Relaxed surfaces of ZnGeCu2Te4 (I-42m)

Miller indices refer to the conventional cell with roughly a = 6.0 Å, c = 11.9 Å. A slab's termination, or an adsorbate's site, needn't be the most stable one. Unless it was free, the lattice is the bulk crystal's, which may come from another functional.

A (001) slab (6 Cu, 3 Ge, 12 Te and 3 Zn atoms), relaxed in r2SCAN:
24
Lattice="6.0285 0 0 0 6.0285 0 0 0 32.2254" pbc="T T F"
Cu 0 3.014 8.295
Te 4.303 1.372 8.512
Te 1.725 4.657 8.512
Zn 0 0 10.069
Ge 3.014 3.014 10.144
Te 1.491 1.522 11.716
Te 4.538 4.507 11.716
Cu 3.014 0 13.09
Cu 0 3.014 13.141
Te 4.525 1.493 14.526
Te 1.504 4.536 14.526
Ge 0 0 16.113
Zn 3.014 3.014 16.113
Te 1.504 1.493 17.699
Te 4.525 4.536 17.699
Cu 3.014 0 19.135
Cu 0 3.014 19.084
Te 4.538 1.522 20.509
Te 1.491 4.507 20.509
Ge 3.014 3.014 22.081
Zn 0 0 22.157
Te 1.725 1.372 23.713
Te 4.303 4.657 23.713
Cu 0 3.014 23.93

A (001) slab (6 Cu, 3 Ge, 12 Te and 3 Zn atoms), relaxed in r2SCAN with the first 12 atoms held:
24
Lattice="6.0285 0 0 0 6.0285 0 0 0 30.6389" pbc="T T F"
Te 4.531 1.497 11.532
Te 1.497 4.531 11.532
Ge 0 0 13.118
Zn 3.014 3.014 13.118
Te 1.497 1.497 14.705
Te 4.531 4.531 14.705
Cu 3.014 0 16.113
Cu 0 3.014 16.113
Te 4.512 1.517 17.52
Te 1.517 4.512 17.52
Zn 0 0 19.107
Ge 3.014 3.014 19.107
Ge 3.014 3.014 6.751
Zn 0 0 7.842
Te 1.687 1.687 8.679
Te 4.342 4.342 8.679
Cu 3.014 0 10.15
Cu 0 3.014 10.15
Te 1.551 1.551 20.698
Te 4.477 4.477 20.698
Cu 3.014 0 22.164
Cu 0 3.014 22.164
Te 5.031 0.997 23.441
Te 0.997 5.031 23.441

A (112) slab (6 Cu, 3 Ge, 12 Te and 3 Zn atoms), relaxed in r2SCAN with the first 8 atoms held:
24
Lattice="7.3507 0 0 0 8.5255 0 0 0 22.1256" pbc="T T F"
Te 1.114 2.145 10.603
Te 1.114 6.38 10.603
Te 4.943 0 10.695
Te 4.927 4.263 10.718
Zn 2.407 0 11.523
Cu 6.082 2.131 11.523
Ge 2.407 4.263 11.523
Cu 6.082 6.394 11.523
Te 3.648 2.089 7.063
Te 3.648 6.436 7.063
Te 0.057 0 7.204
Te 0.068 4.263 7.211
Ge 4.909 0 8.041
Cu 1.238 2.139 8.016
Zn 4.917 4.263 8.012
Cu 1.238 6.386 8.016
Te 6.051 2.007 14.122
Te 6.051 6.519 14.122
Te 2.299 0 14.189
Te 2.451 4.263 14.24
Zn 7.221 4.263 14.399
Cu 3.604 2.077 14.46
Cu 3.604 6.448 14.46
Ge 7.296 0 15.513

A (110) slab (6 Cu, 3 Ge, 12 Te and 3 Zn atoms), relaxed in r2SCAN with the first 8 atoms held:
24
Lattice="7.3507 0 0 -2.4067 6.9456 0 0 0 24.9308" pbc="T T F"
Ge 0 0 11.393
Te -0.065 2.645 11.393
Zn 2.472 3.473 11.393
Te 2.424 6.141 11.393
Cu 3.675 0 13.524
Te 3.765 2.553 13.538
Cu -1.203 3.473 13.524
Te -1.114 6.026 13.51
Ge 2.55 3.418 6.932
Te -0.083 2.791 7.03
Te 2.28 6.11 7.03
Zn 6.911 0.313 7.674
Cu 3.698 0.037 9.232
Te 3.7 2.599 9.244
Cu 6.12 3.439 9.232
Te -1.117 6.028 9.271
Te -0.024 2.61 15.624
Te 2.47 6.113 15.624
Ge 2.486 3.463 15.689
Zn -2.285 6.859 15.813
Cu 3.292 0.205 17.25
Cu 5.828 3.768 17.25
Te 3.665 2.624 17.833
Te -1.229 6.107 18.024

A (111) slab (12 Cu, 6 Ge, 24 Te and 6 Zn atoms), relaxed in r2SCAN with the first 20 atoms held:
48
Lattice="8.5255 0 0 -4.2628 12.7129 0 0 0 25.7891" pbc="T T F"
Ge 0 5.642 10.627
Zn 4.263 5.642 10.627
Te 4.263 0.785 11.146
Te 0 0.775 11.172
Cu 2.131 2.106 11.631
Cu 6.394 2.106 11.631
Te -2.145 9.789 12.103
Te 2.145 9.789 12.103
Zn 0 11.284 12.635
Ge 4.263 11.284 12.635
Te 0 6.426 13.154
Te 4.263 6.417 13.18
Cu -2.131 7.748 13.639
Cu 2.131 7.748 13.639
Te 2.145 2.718 14.111
Te 6.38 2.718 14.111
Zn 0 4.212 14.643
Ge 4.263 4.212 14.643
Te 0 12.059 15.188
Te 4.263 12.068 15.162
Te 0 1.964 6.964
Te 4.263 1.951 7.085
Cu 2.088 2.827 7.981
Cu 6.437 2.828 7.981
Te -2.097 11.12 8.048
Te 2.1 11.12 8.048
Ge 0.001 12.569 8.641
Zn 4.264 12.631 8.571
Te 0.001 7.771 9.133
Te 4.263 7.782 9.172
Cu -2.138 9.097 9.625
Cu 2.139 9.097 9.626
Te 2.127 4.143 10.103
Te 6.399 4.143 10.103
Cu 2.149 0.692 15.706
Cu 6.376 0.692 15.706
Zn 4.263 9.628 16.049
Te -2.006 8.412 16.148
Te 2.006 8.412 16.148
Cu 2.092 6.098 17.077
Cu 6.433 6.098 17.077
Ge 0 10.095 17.067
Te 0 4.77 17.219
Te 4.263 4.854 17.225
Zn 4.263 2.301 17.989
Te 2.021 1.05 18.235
Te 6.504 1.05 18.236
Ge 0 2.698 19.001

A (102) slab (10 Cu, 5 Ge, 20 Te and 5 Zn atoms), relaxed in r2SCAN:
40
Lattice="6.0285 0 0 0 16.9946 0 0 0 22.8978" pbc="T T F"
Te 1.47 4.296 6.847
Te 1.494 8.464 7.08
Te 1.545 12.735 7.054
Te 1.421 16.94 7.133
Zn 2.613 2.228 7.744
Cu 2.603 6.327 7.742
Ge 2.704 10.605 7.783
Cu 2.66 14.849 7.782
Cu 0.293 4.195 9.111
Te 4.619 6.164 9.234
Cu 0.197 12.679 9.261
Te 4.64 14.705 9.277
Ge 0.033 16.933 9.333
Te 4.688 2.19 9.378
Zn 0.091 8.319 9.367
Te 4.659 10.627 9.446
Cu 3.114 2.095 11.388
Te 1.608 4.164 11.351
Ge 3.17 6.302 11.449
Te 1.606 12.594 11.416
Zn 3.106 14.8 11.449
Te 1.606 0.01 11.482
Te 1.608 8.441 11.547
Cu 3.114 10.51 11.51
Te 4.659 1.978 13.451
Zn 0.091 4.286 13.531
Te 4.688 10.414 13.519
Ge 0.033 12.666 13.565
Te 4.64 14.895 13.621
Cu 0.197 16.92 13.637
Te 4.619 6.441 13.663
Cu 0.293 8.409 13.787
Ge 2.704 2 15.115
Cu 2.66 14.751 15.115
Cu 2.603 6.277 15.156
Zn 2.613 10.376 15.153
Te 1.494 4.14 15.817
Te 1.421 12.659 15.765
Te 1.545 16.864 15.844
Te 1.47 8.308 16.05
